Relaxed structures: Cs2NbSeCl5

In Cs2NbSeCl5, one Se atom in 4 was replaced by S, Br or Te. All runs used one cell of 36 atoms, in which the atoms and the lattice relaxed.

Cs2NbSeCl5 (I4mm), relaxed in r2SCAN:
{"group": "I4mm", "cell": {"a": 7.412, "c": 10.527}, "sites": [["Cl", "2a", 0, 0, 0.5254], ["Cl", "8c", 0.23, 0.23, 0.7487], ["Cs", "4b", 0, 0.5, 0.001], ["Nb", "2a", 0, 0, 0.7719], ["Se", "2a", 0, 0, 0.9933]]}

Cs2NbSeCl5 (I4mm), relaxed in PBEsol:
{"group": "I4mm", "cell": {"a": 7.284, "c": 10.368}, "sites": [["Cl", "2a", 0, 0, 0.5246], ["Cl", "8c", 0.2325, 0.2325, 0.7483], ["Cs", "4b", 0, 0.5, 0.0006], ["Nb", "2a", 0, 0, 0.7715], ["Se", "2a", 0, 0, 0.9967]]}

Cs2NbSeCl5 (I4mm), relaxed in r2SCAN+D3(BJ)-ATM:
{"group": "I4mm", "cell": {"a": 7.335, "c": 10.382}, "sites": [["Cl", "2a", 0, 0, 0.5225], ["Cl", "8c", 0.2323, 0.2323, 0.7488], ["Cs", "4b", 0, 0.5, 0.0007], ["Nb", "2a", 0, 0, 0.7721], ["Se", "2a", 0, 0, 0.9964]]}

S substituting for Se in Cs2NbSeCl5 (I4mm), 1 in 4, relaxed in r2SCAN:
{"group": "I4mm", "cell": {"a": 10.44, "c": 21.108}, "sites": [["Cl", "2a", 0, 0, 0.2371], ["Cl", "2a", 0, 0, 0.7366], ["Cl", "4b", 0, 0.5, 0.4871], ["Cl", "8d", 0, 0.2308, 0.6251], ["Cl", "8d", 0, 0.2309, 0.1253], ["Cl", "8d", 0, 0.269, 0.8758], ["Cl", "8d", 0, 0.2693, 0.3758], ["Cs", "8c", 0.2479, 0.2479, 0.9992], ["Cs", "8c", 0.2498, 0.2498, 0.7492], ["Nb", "2a", 0, 0, 0.1137], ["Nb", "2a", 0, 0, 0.6134], ["Nb", "4b", 0, 0.5, 0.3642], ["S", "2a", 0, 0, 0.0097], ["Se", "2a", 0, 0, 0.503], ["Se", "4b", 0, 0.5, 0.2537]]}

S substituting for Se in Cs2NbSeCl5 (I4mm), 1 in 4, relaxed in PBEsol:
{"group": "I4mm", "cell": {"a": 10.262, "c": 20.8}, "sites": [["Cl", "2a", 0, 0, 0.2376], ["Cl", "2a", 0, 0, 0.7369], ["Cl", "4b", 0, 0.5, 0.4874], ["Cl", "8d", 0, 0.2333, 0.6253], ["Cl", "8d", 0, 0.2333, 0.1256], ["Cl", "8d", 0, 0.2665, 0.8758], ["Cl", "8d", 0, 0.2669, 0.3759], ["Cs", "8c", 0.2478, 0.2478, 0.9994], ["Cs", "8c", 0.2497, 0.2497, 0.7495], ["Nb", "2a", 0, 0, 0.1141], ["Nb", "2a", 0, 0, 0.6135], ["Nb", "4b", 0, 0.5, 0.3643], ["S", "2a", 0, 0, 0.0083], ["Se", "2a", 0, 0, 0.5013], ["Se", "4b", 0, 0.5, 0.252]]}

S substituting for Se in Cs2NbSeCl5 (I4mm), 1 in 4, relaxed in r2SCAN+D3(BJ)-ATM:
{"group": "I4mm", "cell": {"a": 10.334, "c": 20.817}, "sites": [["Cl", "2a", 0, 0, 0.2386], ["Cl", "2a", 0, 0, 0.738], ["Cl", "4b", 0, 0.5, 0.4886], ["Cl", "8d", 0, 0.2331, 0.1253], ["Cl", "8d", 0, 0.2331, 0.625], ["Cl", "8d", 0, 0.2666, 0.8757], ["Cl", "8d", 0, 0.267, 0.3757], ["Cs", "8c", 0.2479, 0.2479, 0.9993], ["Cs", "8c", 0.2499, 0.2499, 0.7494], ["Nb", "2a", 0, 0, 0.1136], ["Nb", "2a", 0, 0, 0.6132], ["Nb", "4b", 0, 0.5, 0.3641], ["S", "2a", 0, 0, 0.0082], ["Se", "2a", 0, 0, 0.5014], ["Se", "4b", 0, 0.5, 0.2522]]}

Br substituting for Se in Cs2NbSeCl5 (I4mm), 1 in 4, spin-polarized, relaxed in r2SCAN:
{"group": "I4mm", "cell": {"a": 10.487, "c": 21.065}, "sites": [["Br", "2a", 0, 0, 0.0042], ["Cl", "2a", 0, 0, 0.2437], ["Cl", "2a", 0, 0, 0.736], ["Cl", "4b", 0, 0.5, 0.4862], ["Cl", "8d", 0, 0.2297, 0.624], ["Cl", "8d", 0, 0.2306, 0.1274], ["Cl", "8d", 0, 0.2699, 0.8746], ["Cl", "8d", 0, 0.2701, 0.3746], ["Cs", "8c", 0.2447, 0.2447, 0.7494], ["Cs", "8c", 0.247, 0.247, 0.9991], ["Nb", "2a", 0, 0, 0.1287], ["Nb", "2a", 0, 0, 0.6115], ["Nb", "4b", 0, 0.5, 0.3631], ["Se", "2a", 0, 0, 0.5012], ["Se", "4b", 0, 0.5, 0.2523]]}

Br substituting for Se in Cs2NbSeCl5 (I4mm), 1 in 4, spin-polarized, relaxed in PBEsol:
{"group": "I4mm", "cell": {"a": 10.312, "c": 20.711}, "sites": [["Br", "2a", 0, 0, 0.0048], ["Cl", "2a", 0, 0, 0.2449], ["Cl", "2a", 0, 0, 0.7365], ["Cl", "4b", 0, 0.5, 0.4866], ["Cl", "8d", 0, 0.2322, 0.128], ["Cl", "8d", 0, 0.2323, 0.6239], ["Cl", "8d", 0, 0.2674, 0.8748], ["Cl", "8d", 0, 0.2676, 0.3744], ["Cs", "8c", 0.2425, 0.2425, 0.7499], ["Cs", "8c", 0.2486, 0.2486, 0.9989], ["Nb", "2a", 0, 0, 0.1299], ["Nb", "2a", 0, 0, 0.6113], ["Nb", "4b", 0, 0.5, 0.363], ["Se", "2a", 0, 0, 0.4988], ["Se", "4b", 0, 0.5, 0.2502]]}

Br substituting for Se in Cs2NbSeCl5 (I4mm), 1 in 4, spin-polarized, relaxed in r2SCAN+D3(BJ)-ATM:
{"group": "I4mm", "cell": {"a": 10.379, "c": 20.787}, "sites": [["Br", "2a", 0, 0, 0.0026], ["Cl", "2a", 0, 0, 0.2449], ["Cl", "2a", 0, 0, 0.7374], ["Cl", "4b", 0, 0.5, 0.4877], ["Cl", "8d", 0, 0.2319, 0.6239], ["Cl", "8d", 0, 0.2329, 0.1271], ["Cl", "8d", 0, 0.2677, 0.8747], ["Cl", "8d", 0, 0.2678, 0.3747], ["Cs", "8c", 0.2452, 0.2452, 0.7496], ["Cs", "8c", 0.2472, 0.2472, 0.9994], ["Nb", "2a", 0, 0, 0.1284], ["Nb", "2a", 0, 0, 0.6115], ["Nb", "4b", 0, 0.5, 0.3631], ["Se", "2a", 0, 0, 0.4997], ["Se", "4b", 0, 0.5, 0.251]]}

Te substituting for Se in Cs2NbSeCl5 (I4mm), 1 in 4, relaxed in r2SCAN:
{"group": "I4mm", "cell": {"a": 10.57, "c": 20.987}, "sites": [["Cl", "2a", 0, 0, 0.2385], ["Cl", "2a", 0, 0, 0.7384], ["Cl", "4b", 0, 0.5, 0.4871], ["Cl", "8d", 0, 0.2283, 0.6267], ["Cl", "8d", 0, 0.2284, 0.1269], ["Cl", "8d", 0, 0.2715, 0.3752], ["Cl", "8d", 0, 0.2722, 0.8748], ["Cs", "8c", 0.2458, 0.2458, 0.5001], ["Cs", "8c", 0.2493, 0.2493, 0.2498], ["Nb", "2a", 0, 0, 0.1153], ["Nb", "2a", 0, 0, 0.6155], ["Nb", "4b", 0, 0.5, 0.3633], ["Se", "2a", 0, 0, 0.5043], ["Se", "4b", 0, 0.5, 0.2523], ["Te", "2a", 0, 0, 0.9935]]}

Te substituting for Se in Cs2NbSeCl5 (I4mm), 1 in 4, relaxed in PBEsol:
{"group": "I4mm", "cell": {"a": 10.386, "c": 20.656}, "sites": [["Cl", "2a", 0, 0, 0.2387], ["Cl", "2a", 0, 0, 0.7389], ["Cl", "4b", 0, 0.5, 0.4876], ["Cl", "8d", 0, 0.2308, 0.6269], ["Cl", "8d", 0, 0.2309, 0.1268], ["Cl", "8d", 0, 0.269, 0.3754], ["Cl", "8d", 0, 0.2696, 0.8751], ["Cs", "8c", 0.2458, 0.2458, 0.5005], ["Cs", "8c", 0.249, 0.249, 0.25], ["Nb", "2a", 0, 0, 0.1152], ["Nb", "2a", 0, 0, 0.6158], ["Nb", "4b", 0, 0.5, 0.3636], ["Se", "2a", 0, 0, 0.5025], ["Se", "4b", 0, 0.5, 0.2507], ["Te", "2a", 0, 0, 0.9915]]}

Te substituting for Se in Cs2NbSeCl5 (I4mm), 1 in 4, relaxed in r2SCAN+D3(BJ)-ATM:
{"group": "I4mm", "cell": {"a": 10.465, "c": 20.686}, "sites": [["Cl", "2a", 0, 0, 0.2401], ["Cl", "2a", 0, 0, 0.7401], ["Cl", "4b", 0, 0.5, 0.4886], ["Cl", "8d", 0, 0.2305, 0.6268], ["Cl", "8d", 0, 0.2308, 0.1268], ["Cl", "8d", 0, 0.2693, 0.3752], ["Cl", "8d", 0, 0.27, 0.8747], ["Cs", "8c", 0.2459, 0.2459, 0.5004], ["Cs", "8c", 0.2492, 0.2492, 0.2499], ["Nb", "2a", 0, 0, 0.1153], ["Nb", "2a", 0, 0, 0.6155], ["Nb", "4b", 0, 0.5, 0.3632], ["Se", "2a", 0, 0, 0.5027], ["Se", "4b", 0, 0.5, 0.2506], ["Te", "2a", 0, 0, 0.9919]]}
